Relaxed surfaces of MgHg4Te5 (I-4m2)

Miller indices refer to the conventional cell with roughly a = 4.7 Å, c = 33.0 Å. A slab's termination, or an adsorbate's site, needn't be the most stable one. Unless it was free, the lattice is the bulk crystal's, which may come from another functional.

A (001) slab (8 Hg, 2 Mg and 10 Te atoms), relaxed in r2SCAN+rVV10 with the first 10 atoms held:
20
Lattice="6.5219 0 0 0 6.5219 0 0 0 30.5204" pbc="T T F"
Te 4.891 1.63 12.053
Te 1.63 4.891 12.053
Hg 0 0 13.685
Hg 3.261 3.261 13.685
Te 1.63 1.63 15.316
Te 4.891 4.891 15.316
Hg 3.261 0 16.946
Hg 0 3.261 16.946
Te 4.891 1.63 18.594
Te 1.63 4.891 18.594
Hg 0 0 8.56
Te 1.859 1.859 8.696
Te 4.662 4.663 8.696
Hg 3.261 0 10.395
Hg 0 3.261 10.395
Mg 0 0 20.174
Mg 3.261 3.261 20.174
Te 1.861 1.4 21.797
Te 4.661 5.122 21.797
Hg 0 3.261 21.903

A (1 1 10) slab (20 Hg, 5 Mg and 25 Te atoms), relaxed in r2SCAN+rVV10:
50
Lattice="6.5219 0 0 0 22.9847 0 0 0 23.6006" pbc="T T F"
Te 4.877 2.292 6.929
Te 4.868 6.881 6.955
Te 4.889 11.503 6.966
Te 4.843 16.086 6.988
Te 4.788 20.72 7.054
Mg 6.136 0.004 7.773
Hg 6.2 4.592 7.775
Hg 6.166 9.183 7.795
Hg 6.178 13.808 7.834
Hg 6.108 18.413 7.821
Hg 3.385 11.486 9.314
Hg 3.515 2.267 9.363
Hg 3.469 6.868 9.375
Hg 3.495 16.094 9.43
Mg 3.339 20.665 9.416
Te 1.804 4.557 9.531
Te 1.776 9.163 9.549
Te 1.762 22.966 9.456
Te 1.775 13.806 9.596
Te 1.747 18.376 9.566
Te 4.964 20.617 11.727
Hg 0.077 22.963 11.738
Te 4.935 2.259 11.828
Hg 0.086 4.537 11.773
Te 4.981 6.866 11.8
Hg 0.086 9.194 11.828
Te 4.935 11.473 11.772
Mg 0.103 18.358 11.8
Hg 0.077 13.753 11.863
Te 4.964 16.1 11.874
Te 1.747 18.341 14.035
Te 1.775 22.91 14.005
Te 1.776 4.569 14.052
Te 1.804 9.174 14.069
Te 1.762 13.75 14.145
Hg 3.469 6.864 14.226
Hg 3.515 11.465 14.237
Mg 3.339 16.052 14.185
Hg 3.495 20.622 14.171
Hg 3.385 2.245 14.287
Hg 6.166 4.548 15.806
Hg 6.2 9.14 15.826
Mg 6.136 13.728 15.828
Hg 6.108 18.304 15.78
Hg 6.178 22.909 15.767
Te 4.788 15.997 16.546
Te 4.889 2.229 16.635
Te 4.868 6.851 16.646
Te 4.843 20.63 16.612
Te 4.877 11.44 16.672

A (001) slab (4 Hg, 1 Mg and 5 Te atoms), relaxed in r2SCAN+rVV10 with the first 4 atoms held:
10
Lattice="4.6117 0 0 0 4.6117 0 0 0 28.8897" pbc="T T F"
Te 2.306 0 12.056
Hg 0 0 13.685
Te 0 2.306 15.334
Mg 2.306 2.306 16.893
Hg 0 0 7.076
Te 0 2.306 8.767
Hg 2.306 2.306 10.45
Te 2.306 0 18.409
Hg 0 0 20.173
Te 0 2.306 21.706

A (100) slab (20 Hg, 5 Mg and 25 Te atoms), relaxed in r2SCAN+rVV10:
50
Lattice="4.6117 0 0 0 32.4008 0 0 0 23.5434" pbc="T T F"
Te 2.306 1.611 6.864
Te 2.306 8.094 6.93
Te 2.306 21.085 6.931
Te 2.306 27.619 6.937
Te 2.306 14.665 6.999
Mg 0 0.391 7.672
Hg 0 6.786 7.752
Hg 0 13.366 7.81
Hg 0 19.788 7.76
Hg 0 26.315 7.761
Hg 2.306 2.98 9.31
Hg 2.306 9.506 9.342
Hg 2.306 22.513 9.333
Hg 2.306 29.041 9.344
Mg 2.306 16.061 9.394
Te 0 4.65 9.503
Te 0 11.18 9.505
Te 0 17.643 9.508
Te 0 24.183 9.514
Te 0 30.726 9.476
Te 2.306 1.474 11.772
Hg 0 6.343 11.772
Te 2.306 7.99 11.772
Hg 0 12.862 11.772
Te 2.306 14.549 11.772
Hg 0 19.361 11.772
Te 2.306 21.006 11.772
Hg 0 25.893 11.772
Te 2.306 27.535 11.772
Mg 0 32.289 11.772
Te 0 4.65 14.04
Te 0 11.18 14.038
Te 0 17.643 14.036
Te 0 24.183 14.029
Mg 2.306 16.061 14.15
Te 0 30.726 14.067
Hg 2.306 2.98 14.234
Hg 2.306 9.506 14.202
Hg 2.306 22.513 14.21
Hg 2.306 29.041 14.2
Hg 0 13.366 15.734
Hg 0 6.786 15.792
Hg 0 19.788 15.783
Hg 0 26.315 15.782
Mg 0 0.391 15.872
Te 2.306 14.665 16.544
Te 2.306 8.094 16.613
Te 2.306 21.085 16.613
Te 2.306 27.619 16.607
Te 2.306 1.611 16.68

A (101) slab (12 Hg, 3 Mg and 15 Te atoms), relaxed in r2SCAN+rVV10 with the first 10 atoms held:
30
Lattice="4.6117 0 0 -2.3058 16.3637 0 0 0 27.3275" pbc="T T F"
Hg 0 12.214 11.726
Te 2.306 13.846 11.958
Hg 2.306 2.2 12.63
Te 0 3.814 12.859
Hg 2.306 8.661 13.549
Te 0 10.275 13.779
Mg 2.306 15.064 14.46
Te 2.306 0.244 14.68
Hg 0 5.104 15.372
Te 2.306 6.72 15.602
Te 2.306 14.719 7.229
Hg 0 13.37 7.828
Te 0 4.581 7.955
Hg 2.306 3.18 8.601
Te 0 10.898 9.117
Hg 2.306 9.434 9.694
Mg 2.306 15.696 9.855
Te 2.306 0.864 10.109
Hg 0 5.481 10.598
Te 2.306 7.142 11.102
Te 2.306 13.101 16.4
Hg 0 11.372 16.494
Te 0 3.062 17.31
Hg 2.306 1.403 17.371
Hg 2.306 8.095 18.194
Mg 2.306 14.862 18.5
Te 0 9.654 18.59
Hg 0 5.009 19.312
Te 0 15.964 19.491
Te 2.306 6.136 20.278
